Relaxed structures from a DFT study of these cases:
- a 2-atom Pd cluster on bare α-Al2O3(0001)
- a single Pd adatom on bare α-Al2O3(0001)
- a 3-atom Pd cluster on bare α-Al2O3(0001)
- a 4-atom Pd cluster on bare α-Al2O3(0001)
- a 5-atom Pd cluster on bare α-Al2O3(0001)
- a 6-atom Pd cluster on bare α-Al2O3(0001)

They can include metastable forms and reference structures, such as a clean host or a free molecule. Learned potentials proposed many of the starting structures, and made any amorphous part.

A slab (Al56O84Pd3), relaxed in rev-vdW-DF2 with the first 35 atoms held:
143
Lattice="12.5758 0 0 -6.2879 10.891 0 0 0 25.3" pbc="T T F"
Al 0.001 0 2
Al 8.085 1.556 2
Al 3.594 3.112 2
Al -0.897 4.668 2
Al 7.187 6.224 2
Al 2.696 7.78 2
Al -1.796 9.336 2
O 11.002 0.59 2.137
O 1.299 1.069 2.137
O 3.871 1.453 2.137
O 6.511 2.146 2.137
O 9.383 2.625 2.137
O -0.621 3.009 2.137
O 2.019 3.702 2.137
O 4.892 4.181 2.137
O 7.464 4.565 2.137
O -2.472 5.258 2.137
O 0.401 5.737 2.137
O 2.972 6.121 2.137
O 5.612 6.814 2.137
O -4.091 7.293 2.137
O -1.519 7.677 2.137
O 1.121 8.369 2.137
O 3.994 8.848 2.137
O 6.565 9.233 2.137
O -3.37 9.925 2.137
O -0.498 10.404 2.137
O 2.074 10.789 2.137
Al 5.39 1.038 3.002
Al 0.899 2.593 3.002
Al 8.984 4.149 3.002
Al 4.492 5.705 3.002
Al 0.001 7.261 3.002
Al -4.49 8.817 3.002
Al 3.594 10.373 3.002
Al 2.694 0.52 3.303
Al 10.781 2.073 3.303
Al 6.288 3.63 3.304
Al 1.798 5.188 3.304
Al -2.693 6.742 3.297
Al 5.389 8.3 3.305
Al 0.901 9.853 3.302
O 4.274 0.068 4.298
O 6.792 0.562 4.302
O 9.595 0.937 4.302
O -0.215 1.616 4.303
O 2.303 2.112 4.306
O 5.103 2.493 4.305
O 7.865 3.175 4.308
O 10.384 3.665 4.295
O 0.618 4.037 4.291
O 3.378 4.731 4.305
O 5.897 5.223 4.309
O 8.692 5.598 4.298
O -1.116 6.284 4.292
O 1.407 6.783 4.299
O 4.207 7.158 4.308
O 6.966 7.845 4.301
O -3.097 8.339 4.291
O -0.28 8.718 4.288
O 2.482 9.403 4.298
O 4.994 9.895 4.3
O -4.777 10.272 4.304
Al 8.085 1.55 5.206
Al 3.592 3.114 5.208
Al -0.887 4.663 5.18
Al 7.185 6.228 5.194
Al 2.695 7.787 5.21
Al -1.794 9.336 5.17
Al 6.284 10.889 5.203
Al 5.391 1.044 5.617
Al 0.903 2.59 5.622
Al 8.977 4.134 5.606
Al 4.484 5.709 5.624
Al 0.019 7.258 5.631
Al -4.497 8.827 5.628
Al 3.592 10.372 5.618
O -1.524 7.906 6.448
O 8.369 0.103 6.524
O 11.173 0.48 6.52
O 1.12 0.967 6.527
O 3.882 1.655 6.528
O 6.682 2.042 6.526
O 9.198 2.528 6.519
O -0.616 3.21 6.51
O 2.192 3.591 6.525
O 4.712 4.09 6.526
O -2.311 5.137 6.485
O 0.221 5.614 6.474
O 2.974 6.328 6.53
O 5.789 6.706 6.522
O 8.303 7.179 6.495
O 1.309 8.27 6.497
O 3.809 8.76 6.526
O 6.565 9.442 6.513
O -3.19 9.815 6.514
O -0.674 10.315 6.509
O 7.498 4.776 6.561
Al -2.656 6.743 7.358
Al 2.694 0.506 7.529
Al 10.781 2.077 7.517
Al 6.284 3.635 7.535
Al 1.774 5.21 7.538
Al 5.377 8.307 7.52
Al 0.897 9.835 7.524
Al 8.08 1.554 7.81
Al 3.583 3.118 7.81
Al -0.883 4.679 7.777
Al 7.181 6.248 7.803
Al 2.653 7.771 7.827
Al -1.769 9.341 7.758
Al -6.283 10.885 7.808
O -1.285 6.241 8.55
O -2.971 8.22 8.587
O -0.285 8.883 8.646
O 6.96 0.442 8.691
O 9.604 1.153 8.69
O -0.404 1.522 8.686
O 2.477 1.995 8.695
O 5.107 2.704 8.695
O 7.682 3.083 8.701
O -2.011 3.58 8.672
O 0.611 4.258 8.69
O 3.18 4.641 8.696
O 6.075 5.129 8.697
O 1.511 6.684 8.692
O 4.2 7.373 8.69
O 6.785 7.761 8.685
O 2.282 9.306 8.702
O 5.173 9.783 8.698
O -4.768 10.467 8.708
O -2.201 10.831 8.693
Al 5.378 1.035 8.836
O 8.721 5.855 8.76
Al 3.59 10.376 8.835
Al 0.898 2.595 8.855
Al 8.985 4.154 8.853
Al 4.486 5.711 8.856
Al -4.528 8.829 9.081
Al -0.038 7.256 9.239
Pd -2.824 7.129 10.36
Pd -0.81 8.113 11.445
Pd -1.915 6.099 12.423

A slab (Al56O84Pd4), relaxed in r2SCAN+rVV10 with the first 35 atoms held:
144
Lattice="12.5758 0 0 -6.2879 10.891 0 0 0 25.3" pbc="T T F"
Al 0.001 0 2
Al 8.085 1.556 2
Al 3.594 3.112 2
Al -0.897 4.668 2
Al 7.187 6.224 2
Al 2.696 7.78 2
Al -1.796 9.336 2
O 11.002 0.59 2.137
O 1.299 1.069 2.137
O 3.871 1.453 2.137
O 6.511 2.146 2.137
O 9.383 2.625 2.137
O -0.621 3.009 2.137
O 2.019 3.702 2.137
O 4.892 4.181 2.137
O 7.464 4.565 2.137
O -2.472 5.258 2.137
O 0.401 5.737 2.137
O 2.972 6.121 2.137
O 5.612 6.814 2.137
O -4.091 7.293 2.137
O -1.519 7.677 2.137
O 1.121 8.369 2.137
O 3.994 8.848 2.137
O 6.565 9.233 2.137
O -3.37 9.925 2.137
O -0.498 10.404 2.137
O 2.074 10.789 2.137
Al 5.39 1.038 3.002
Al 0.899 2.593 3.002
Al 8.984 4.149 3.002
Al 4.492 5.705 3.002
Al 0.001 7.261 3.002
Al -4.49 8.817 3.002
Al 3.594 10.373 3.002
Al 2.694 0.519 3.287
Al 10.782 2.071 3.282
Al 6.289 3.63 3.286
Al 1.799 5.187 3.277
Al -2.694 6.745 3.28
Al 5.392 8.3 3.285
Al 0.897 9.854 3.286
O 4.279 0.062 4.291
O 6.791 0.56 4.289
O 9.593 0.94 4.292
O -0.215 1.613 4.278
O 2.304 2.109 4.276
O 5.106 2.493 4.292
O 7.87 3.171 4.292
O 10.373 3.674 4.266
O 0.617 4.041 4.262
O 3.39 4.732 4.277
O 5.897 5.227 4.29
O 8.693 5.6 4.284
O -1.122 6.29 4.263
O 1.407 6.79 4.274
O 4.208 7.159 4.283
O 6.969 7.839 4.284
O -3.093 8.341 4.281
O -0.288 8.716 4.288
O 2.482 9.406 4.28
O 4.995 9.898 4.285
O -4.778 10.263 4.279
Al -0.897 4.664 5.113
Al 8.081 1.552 5.187
Al 3.591 3.107 5.17
Al 7.191 6.228 5.18
Al 2.695 7.791 5.164
Al -1.806 9.333 5.19
Al -6.279 10.889 5.184
Al 5.388 1.027 5.595
Al 0.895 2.578 5.609
Al 8.981 4.149 5.58
Al 4.503 5.706 5.574
Al -0.005 7.284 5.6
Al -4.489 8.823 5.587
Al 3.599 10.379 5.589
O -0.656 3.22 6.413
O 2.231 3.595 6.419
O 0.211 5.637 6.392
O 8.381 0.107 6.497
O 11.179 0.48 6.489
O 1.116 0.955 6.462
O 3.883 1.659 6.493
O 6.684 2.03 6.49
O 9.212 2.558 6.521
O 4.698 4.112 6.524
O 7.479 4.767 6.491
O -2.304 5.149 6.474
O 2.987 6.322 6.47
O 5.784 6.697 6.49
O 8.3 7.199 6.481
O -1.524 7.886 6.466
O 1.316 8.256 6.472
O 3.813 8.757 6.478
O 6.581 9.437 6.486
O -3.201 9.808 6.497
O -0.677 10.3 6.499
Al 1.772 5.175 7.316
Al 2.68 0.529 7.505
Al 10.825 2.07 7.481
Al 6.282 3.622 7.491
Al -2.682 6.753 7.466
Al 5.397 8.315 7.478
Al 0.89 9.822 7.509
Al -0.866 4.675 7.634
Al 2.688 7.79 7.744
Al 0.019 0.038 7.779
Al 8.091 1.543 7.772
Al 3.553 3.089 7.769
Al 7.198 6.226 7.761
Al -1.773 9.312 7.782
O 0.664 4.175 8.395
O 6.962 0.438 8.638
O 9.623 1.159 8.638
O -0.361 1.573 8.615
O 2.42 2.021 8.624
O 5.092 2.698 8.634
O 7.68 3.066 8.64
O 6.088 5.111 8.638
O 8.727 5.806 8.617
O -1.247 6.187 8.589
O 1.539 6.663 8.584
O 4.205 7.363 8.612
O 6.789 7.746 8.626
O -2.908 8.21 8.64
O -0.262 8.852 8.638
O 2.307 9.301 8.64
O 5.178 9.797 8.626
O -4.765 10.474 8.646
O -2.193 10.849 8.637
O -1.972 3.615 8.677
Al 8.975 4.141 8.712
O 3.169 4.654 8.665
Al 4.519 5.71 8.713
Al -4.484 8.815 8.748
Al 5.386 1.037 8.767
Al 3.602 10.383 8.761
Al 0.891 2.632 9.195
Al -0.004 7.253 9.246
Pd 1.809 5.347 10.299
Pd -1.023 4.811 10.404
Pd 0.753 3.401 11.556
Pd 0.154 6.6 11.649

A slab (Al56O84Pd4, net moment 2 μB), relaxed in r2SCAN+rVV10 with the first 35 atoms held:
144
Lattice="12.5758 0 0 -6.2879 10.891 0 0 0 25.3" pbc="T T F"
Al 0.001 0 2
Al 8.085 1.556 2
Al 3.594 3.112 2
Al -0.897 4.668 2
Al 7.187 6.224 2
Al 2.696 7.78 2
Al -1.796 9.336 2
O 11.002 0.59 2.137
O 1.299 1.069 2.137
O 3.871 1.453 2.137
O 6.511 2.146 2.137
O 9.383 2.625 2.137
O -0.621 3.009 2.137
O 2.019 3.702 2.137
O 4.892 4.181 2.137
O 7.464 4.565 2.137
O -2.472 5.258 2.137
O 0.401 5.737 2.137
O 2.972 6.121 2.137
O 5.612 6.814 2.137
O -4.091 7.293 2.137
O -1.519 7.677 2.137
O 1.121 8.369 2.137
O 3.994 8.848 2.137
O 6.565 9.233 2.137
O -3.37 9.925 2.137
O -0.498 10.404 2.137
O 2.074 10.789 2.137
Al 5.39 1.038 3.002
Al 0.899 2.593 3.002
Al 8.984 4.149 3.002
Al 4.492 5.705 3.002
Al 0.001 7.261 3.002
Al -4.49 8.817 3.002
Al 3.594 10.373 3.002
Al 2.694 0.519 3.278
Al 10.775 2.075 3.287
Al 6.291 3.629 3.288
Al 1.8 5.185 3.286
Al -2.699 6.742 3.28
Al 5.393 8.296 3.287
Al 0.902 9.86 3.283
O 4.276 0.074 4.257
O 6.797 0.563 4.275
O 9.589 0.927 4.284
O -0.217 1.62 4.284
O 2.291 2.131 4.277
O 5.109 2.496 4.274
O 7.877 3.176 4.279
O 10.392 3.668 4.287
O 0.606 4.057 4.298
O 3.371 4.726 4.294
O 5.893 5.228 4.29
O 8.699 5.596 4.279
O -1.109 6.283 4.282
O 1.405 6.791 4.293
O 4.21 7.152 4.284
O 6.973 7.84 4.286
O -3.081 8.333 4.27
O -0.286 8.703 4.266
O 2.466 9.382 4.303
O 4.982 9.889 4.28
O -4.788 10.275 4.278
Al -1.794 9.357 5.124
Al 8.083 1.561 5.186
Al 3.607 3.108 5.177
Al -0.914 4.67 5.199
Al 7.197 6.217 5.188
Al 2.719 7.762 5.193
Al 6.27 10.881 5.173
Al -0.006 7.263 5.528
Al 5.407 1.047 5.614
Al 0.894 2.602 5.551
Al 8.976 4.143 5.594
Al 4.506 5.701 5.601
Al -4.503 8.802 5.608
Al 3.577 10.37 5.597
O 3.86 1.691 6.418
O -3.182 9.816 6.397
O -0.668 10.28 6.408
O 8.361 0.102 6.492
O 11.169 0.472 6.475
O 1.119 0.999 6.486
O 6.704 2.048 6.463
O 9.203 2.529 6.485
O -0.586 3.214 6.508
O 2.152 3.56 6.547
O 4.704 4.082 6.491
O 7.478 4.77 6.495
O -2.297 5.135 6.479
O 0.214 5.695 6.515
O 2.99 6.329 6.481
O 5.793 6.71 6.493
O 8.309 7.18 6.463
O -1.483 7.866 6.496
O 3.786 8.749 6.496
O 6.563 9.459 6.47
O 1.205 8.228 6.578
Al 2.724 0.508 7.351
Al 10.763 2.065 7.491
Al 6.29 3.612 7.506
Al 1.821 5.193 7.527
Al -2.716 6.749 7.49
Al 5.424 8.3 7.51
Al 0.865 9.913 7.518
Al -1.819 9.371 7.656
Al 8.05 1.558 7.779
Al 3.643 3.077 7.785
Al -0.913 4.688 7.805
Al 7.195 6.251 7.778
Al 2.715 7.787 7.8
Al 6.288 10.869 7.761
Al 0.027 7.285 8.296
O 4.16 0.059 8.411
Al 0.901 2.61 8.466
O 6.916 0.473 8.631
O 9.59 1.143 8.633
O -0.388 1.515 8.6
O 2.48 1.96 8.646
O 5.138 2.646 8.632
O 7.689 3.086 8.646
O -2.025 3.561 8.635
O 0.621 4.268 8.625
O 3.219 4.612 8.639
O 6.078 5.121 8.637
O 8.711 5.821 8.648
O -1.299 6.241 8.595
O 1.588 6.674 8.625
O 4.237 7.36 8.646
O 6.831 7.784 8.632
O -2.953 8.281 8.574
O -0.345 8.94 8.647
O 2.28 9.317 8.64
O 5.162 9.786 8.642
O -4.736 10.432 8.584
Al 8.98 4.158 8.778
Al 4.502 5.698 8.799
Al 3.584 10.379 8.787
Al 5.38 1.026 9.228
Al -4.489 8.805 9.246
Pd 2.669 0.325 10.37
Pd -1.897 9.228 10.468
Pd 4.871 0.57 11.617
Pd -4.103 9.131 11.69

A slab (Al56O84Pd4, net moment 2 μB), relaxed in r2SCAN+rVV10 with the first 35 atoms held:
144
Lattice="12.5758 0 0 -6.2879 10.891 0 0 0 25.3" pbc="T T F"
Al 0.001 0 2
Al 8.085 1.556 2
Al 3.594 3.112 2
Al -0.897 4.668 2
Al 7.187 6.224 2
Al 2.696 7.78 2
Al -1.796 9.336 2
O 11.002 0.59 2.137
O 1.299 1.069 2.137
O 3.871 1.453 2.137
O 6.511 2.146 2.137
O 9.383 2.625 2.137
O -0.621 3.009 2.137
O 2.019 3.702 2.137
O 4.892 4.181 2.137
O 7.464 4.565 2.137
O -2.472 5.258 2.137
O 0.401 5.737 2.137
O 2.972 6.121 2.137
O 5.612 6.814 2.137
O -4.091 7.293 2.137
O -1.519 7.677 2.137
O 1.121 8.369 2.137
O 3.994 8.848 2.137
O 6.565 9.233 2.137
O -3.37 9.925 2.137
O -0.498 10.404 2.137
O 2.074 10.789 2.137
Al 5.39 1.038 3.002
Al 0.899 2.593 3.002
Al 8.984 4.149 3.002
Al 4.492 5.705 3.002
Al 0.001 7.261 3.002
Al -4.49 8.817 3.002
Al 3.594 10.373 3.002
Al 2.697 0.52 3.286
Al 10.781 2.074 3.281
Al 6.286 3.63 3.283
Al 1.798 5.185 3.285
Al -2.695 6.743 3.284
Al 5.391 8.299 3.286
Al 0.899 9.854 3.279
O 4.27 0.064 4.278
O 6.787 0.558 4.268
O 9.599 0.937 4.269
O -0.212 1.621 4.281
O 2.296 2.119 4.28
O 5.1 2.493 4.28
O 7.874 3.18 4.272
O 10.386 3.675 4.283
O 0.61 4.048 4.284
O 3.38 4.729 4.286
O 5.896 5.228 4.287
O 8.695 5.604 4.286
O -1.115 6.283 4.286
O 1.403 6.78 4.283
O 4.208 7.152 4.28
O 6.971 7.843 4.287
O -3.088 8.339 4.289
O -0.289 8.703 4.277
O 2.481 9.393 4.277
O 4.997 9.896 4.286
O -4.779 10.269 4.289
Al 8.082 1.555 5.138
Al 0.002 0.008 5.184
Al 3.591 3.107 5.182
Al -0.898 4.664 5.179
Al 7.187 6.226 5.183
Al 2.705 7.775 5.167
Al -1.796 9.338 5.172
Al 5.381 1.044 5.606
Al 0.904 2.592 5.585
Al 8.982 4.153 5.581
Al 4.494 5.7 5.586
Al -0.006 7.251 5.573
Al -4.494 8.824 5.592
Al 3.608 10.371 5.598
O 8.37 0.114 6.424
O 6.7 2.051 6.437
O -0.691 10.28 6.429
O 11.184 0.488 6.468
O 1.114 0.984 6.495
O 3.868 1.671 6.469
O 9.207 2.531 6.47
O -0.608 3.218 6.482
O 2.189 3.589 6.486
O 4.71 4.086 6.491
O 7.479 4.769 6.49
O -2.303 5.143 6.487
O 0.213 5.646 6.487
O 2.986 6.324 6.483
O 5.78 6.699 6.492
O 8.299 7.205 6.487
O -1.491 7.879 6.507
O 1.289 8.25 6.467
O 3.799 8.741 6.47
O 6.568 9.443 6.492
O -3.197 9.816 6.492
Al 0.901 9.859 7.34
Al 2.711 0.528 7.497
Al 10.785 2.069 7.456
Al 6.28 3.609 7.48
Al 1.802 5.18 7.479
Al -2.698 6.751 7.487
Al 5.374 8.315 7.491
Al 8.074 1.556 7.686
Al 3.609 3.091 7.772
Al -0.904 4.663 7.764
Al 7.178 6.228 7.765
Al 2.702 7.789 7.752
Al -1.791 9.373 7.768
Al 6.268 10.889 7.772
O 6.889 0.434 8.447
O 4.128 0.002 8.627
O 9.586 1.123 8.594
O -0.416 1.528 8.637
O 2.474 2.005 8.642
O 5.126 2.664 8.631
O 7.685 3.053 8.619
O -2.03 3.548 8.625
O 0.618 4.252 8.626
O 3.197 4.628 8.626
O 6.068 5.106 8.634
O 8.7 5.813 8.632
O -1.308 6.185 8.634
O 1.576 6.682 8.615
O 4.207 7.369 8.637
O 6.782 7.757 8.63
O -2.906 8.243 8.63
O -0.254 8.937 8.648
O 2.288 9.335 8.596
O 5.125 9.797 8.631
O -4.774 10.481 8.633
Al 0.895 2.59 8.745
Al 8.97 4.15 8.733
Al 4.491 5.705 8.741
Al -0.008 7.254 8.709
Al -4.488 8.823 8.764
Al 3.583 10.366 9.096
Al 5.395 1.044 9.155
Pd 0.899 10.346 10.372
Pd 9.104 1.04 10.832
Pd 6.411 1.731 11.343
Pd 7.742 0.093 12.791

A slab (Al56O84Pd4, net moment 2 μB), relaxed in r2SCAN+rVV10 with the first 35 atoms held:
144
Lattice="12.5758 0 0 -6.2879 10.891 0 0 0 25.3" pbc="T T F"
Al 0.001 0 2
Al 8.085 1.556 2
Al 3.594 3.112 2
Al -0.897 4.668 2
Al 7.187 6.224 2
Al 2.696 7.78 2
Al -1.796 9.336 2
O 11.002 0.59 2.137
O 1.299 1.069 2.137
O 3.871 1.453 2.137
O 6.511 2.146 2.137
O 9.383 2.625 2.137
O -0.621 3.009 2.137
O 2.019 3.702 2.137
O 4.892 4.181 2.137
O 7.464 4.565 2.137
O -2.472 5.258 2.137
O 0.401 5.737 2.137
O 2.972 6.121 2.137
O 5.612 6.814 2.137
O -4.091 7.293 2.137
O -1.519 7.677 2.137
O 1.121 8.369 2.137
O 3.994 8.848 2.137
O 6.565 9.233 2.137
O -3.37 9.925 2.137
O -0.498 10.404 2.137
O 2.074 10.789 2.137
Al 5.39 1.038 3.002
Al 0.899 2.593 3.002
Al 8.984 4.149 3.002
Al 4.492 5.705 3.002
Al 0.001 7.261 3.002
Al -4.49 8.817 3.002
Al 3.594 10.373 3.002
Al 2.697 0.52 3.286
Al 10.781 2.074 3.281
Al 6.286 3.63 3.284
Al 1.798 5.185 3.285
Al -2.695 6.743 3.284
Al 5.391 8.3 3.286
Al 0.899 9.854 3.279
O 4.271 0.064 4.278
O 6.787 0.559 4.267
O 9.599 0.937 4.27
O -0.212 1.621 4.281
O 2.297 2.12 4.279
O 5.1 2.492 4.28
O 7.874 3.18 4.272
O 10.386 3.675 4.282
O 0.611 4.048 4.284
O 3.38 4.728 4.286
O 5.896 5.228 4.288
O 8.696 5.604 4.286
O -1.115 6.282 4.286
O 1.402 6.779 4.283
O 4.209 7.152 4.28
O 6.971 7.843 4.287
O -3.088 8.338 4.289
O -0.29 8.703 4.277
O 2.481 9.392 4.277
O 4.997 9.896 4.286
O -4.78 10.269 4.289
Al 8.082 1.555 5.138
Al 0.002 0.008 5.184
Al 3.591 3.107 5.182
Al -0.898 4.663 5.18
Al 7.187 6.227 5.182
Al 2.704 7.775 5.167
Al -1.797 9.339 5.172
Al 5.381 1.044 5.606
Al 0.905 2.592 5.585
Al 8.982 4.152 5.58
Al 4.495 5.7 5.586
Al -0.006 7.251 5.572
Al -4.495 8.824 5.592
Al 3.608 10.37 5.598
O 8.37 0.114 6.424
O 6.7 2.049 6.438
O -0.691 10.28 6.429
O 11.185 0.488 6.468
O 1.113 0.984 6.495
O 3.868 1.671 6.468
O 9.207 2.531 6.47
O -0.607 3.218 6.482
O 2.189 3.588 6.486
O 4.711 4.085 6.49
O 7.478 4.768 6.489
O -2.303 5.142 6.487
O 0.213 5.646 6.487
O 2.986 6.325 6.482
O 5.781 6.699 6.492
O 8.299 7.204 6.486
O -1.492 7.878 6.506
O 1.289 8.25 6.468
O 3.801 8.74 6.47
O 6.568 9.443 6.492
O -3.197 9.815 6.492
Al 0.9 9.857 7.34
Al 2.712 0.528 7.497
Al 10.786 2.069 7.456
Al 6.28 3.608 7.481
Al 1.803 5.18 7.479
Al -2.698 6.75 7.487
Al 5.375 8.315 7.492
Al 8.075 1.556 7.686
Al 3.609 3.092 7.771
Al -0.904 4.664 7.765
Al 7.179 6.227 7.765
Al 2.702 7.789 7.752
Al -1.79 9.373 7.768
Al 6.269 10.889 7.773
O 6.887 0.434 8.445
O 4.128 0.002 8.627
O 9.587 1.123 8.592
O -0.415 1.527 8.637
O 2.474 2.005 8.642
O 5.126 2.664 8.631
O 7.686 3.052 8.619
O -2.03 3.548 8.624
O 0.618 4.252 8.626
O 3.197 4.628 8.626
O 6.068 5.106 8.633
O 8.7 5.813 8.632
O -1.308 6.185 8.634
O 1.576 6.682 8.614
O 4.207 7.368 8.637
O 6.783 7.757 8.63
O -2.906 8.243 8.63
O -0.253 8.936 8.646
O 2.288 9.335 8.599
O 5.126 9.797 8.631
O -4.773 10.481 8.632
Al 0.896 2.59 8.747
Al 8.97 4.15 8.73
Al 4.491 5.704 8.741
Al -0.007 7.254 8.709
Al -4.488 8.822 8.765
Al 3.584 10.367 9.096
Al 5.394 1.045 9.159
Pd 0.902 10.353 10.367
Pd 9.105 1.043 10.831
Pd 6.406 1.728 11.347
Pd 7.746 0.092 12.786

A slab (Al56O84Pd4), relaxed in PBEsol with the first 35 atoms held:
144
Lattice="12.5758 0 0 -6.2879 10.891 0 0 0 25.3" pbc="T T F"
Al 0.001 0 2
Al 8.085 1.556 2
Al 3.594 3.112 2
Al -0.897 4.668 2
Al 7.187 6.224 2
Al 2.696 7.78 2
Al -1.796 9.336 2
O 11.002 0.59 2.137
O 1.299 1.069 2.137
O 3.871 1.453 2.137
O 6.511 2.146 2.137
O 9.383 2.625 2.137
O -0.621 3.009 2.137
O 2.019 3.702 2.137
O 4.892 4.181 2.137
O 7.464 4.565 2.137
O -2.472 5.258 2.137
O 0.401 5.737 2.137
O 2.972 6.121 2.137
O 5.612 6.814 2.137
O -4.091 7.293 2.137
O -1.519 7.677 2.137
O 1.121 8.369 2.137
O 3.994 8.848 2.137
O 6.565 9.233 2.137
O -3.37 9.925 2.137
O -0.498 10.404 2.137
O 2.074 10.789 2.137
Al 5.39 1.038 3.002
Al 0.899 2.593 3.002
Al 8.984 4.149 3.002
Al 4.492 5.705 3.002
Al 0.001 7.261 3.002
Al -4.49 8.817 3.002
Al 3.594 10.373 3.002
Al 2.693 0.518 3.299
Al 10.782 2.071 3.294
Al 6.289 3.63 3.298
Al 1.799 5.188 3.288
Al -2.695 6.746 3.291
Al 5.392 8.301 3.297
Al 0.897 9.854 3.298
O 4.278 0.062 4.302
O 6.79 0.558 4.3
O 9.594 0.942 4.303
O -0.216 1.613 4.286
O 2.304 2.106 4.284
O 5.108 2.493 4.303
O 7.868 3.172 4.303
O 10.369 3.673 4.273
O 0.62 4.04 4.269
O 3.391 4.734 4.285
O 5.897 5.224 4.299
O 8.694 5.601 4.293
O -1.124 6.292 4.271
O 1.407 6.789 4.282
O 4.21 7.16 4.292
O 6.968 7.841 4.293
O -3.094 8.339 4.29
O -0.287 8.717 4.298
O 2.481 9.409 4.289
O 4.995 9.898 4.295
O -4.775 10.262 4.288
Al -0.897 4.663 5.12
Al 8.08 1.552 5.202
Al 3.591 3.106 5.182
Al 7.19 6.229 5.194
Al 2.695 7.792 5.176
Al -1.807 9.331 5.206
Al -6.278 10.889 5.199
Al 5.388 1.025 5.61
Al 0.894 2.578 5.625
Al 8.98 4.15 5.593
Al 4.503 5.706 5.587
Al -0.005 7.285 5.613
Al -4.489 8.824 5.599
Al 3.6 10.38 5.602
O -0.665 3.218 6.418
O 2.237 3.594 6.428
O 0.21 5.637 6.402
O 8.383 0.107 6.519
O 11.178 0.48 6.512
O 1.117 0.953 6.479
O 3.885 1.655 6.516
O 6.682 2.029 6.513
O 9.212 2.565 6.548
O 7.478 4.766 6.511
O -2.308 5.151 6.495
O 2.989 6.322 6.488
O 5.782 6.697 6.508
O 8.299 7.202 6.501
O -1.525 7.884 6.485
O 1.318 8.255 6.491
O 3.816 8.759 6.497
O 6.583 9.436 6.507
O -3.203 9.806 6.521
O -0.675 10.299 6.523
O 4.695 4.118 6.552
Al 1.773 5.173 7.331
Al 2.679 0.529 7.537
Al 10.832 2.072 7.511
Al 6.28 3.623 7.523
Al -2.685 6.753 7.491
Al 5.399 8.316 7.506
Al 0.89 9.817 7.542
Al -0.863 4.674 7.649
Al 0.023 0.043 7.809
Al 8.091 1.544 7.801
Al 3.546 3.087 7.796
Al 7.195 6.224 7.789
Al 2.69 7.792 7.768
Al -1.769 9.306 7.814
O 0.671 4.16 8.385
O 8.728 5.813 8.647
O -1.251 6.183 8.621
O 1.546 6.657 8.614
O 4.207 7.372 8.643
O 6.969 0.43 8.673
O 9.627 1.173 8.673
O -0.361 1.576 8.65
O 2.42 2.017 8.661
O 5.089 2.708 8.669
O 7.672 3.064 8.677
O -1.957 3.614 8.716
Al 8.98 4.139 8.698
O 3.152 4.652 8.7
O 6.091 5.106 8.676
Al 4.513 5.709 8.707
O 6.78 7.742 8.659
O -2.901 8.201 8.675
Al -4.483 8.814 8.727
O -0.257 8.845 8.676
O 2.302 9.298 8.674
O 5.188 9.793 8.659
Al 3.605 10.387 8.745
O -4.763 10.483 8.683
O -2.2 10.842 8.673
Al 5.385 1.038 8.753
Al 0.89 2.645 9.249
Al -0.001 7.241 9.304
Pd 1.795 5.348 10.293
Pd -0.994 4.813 10.383
Pd 0.754 3.434 11.594
Pd 0.161 6.561 11.688
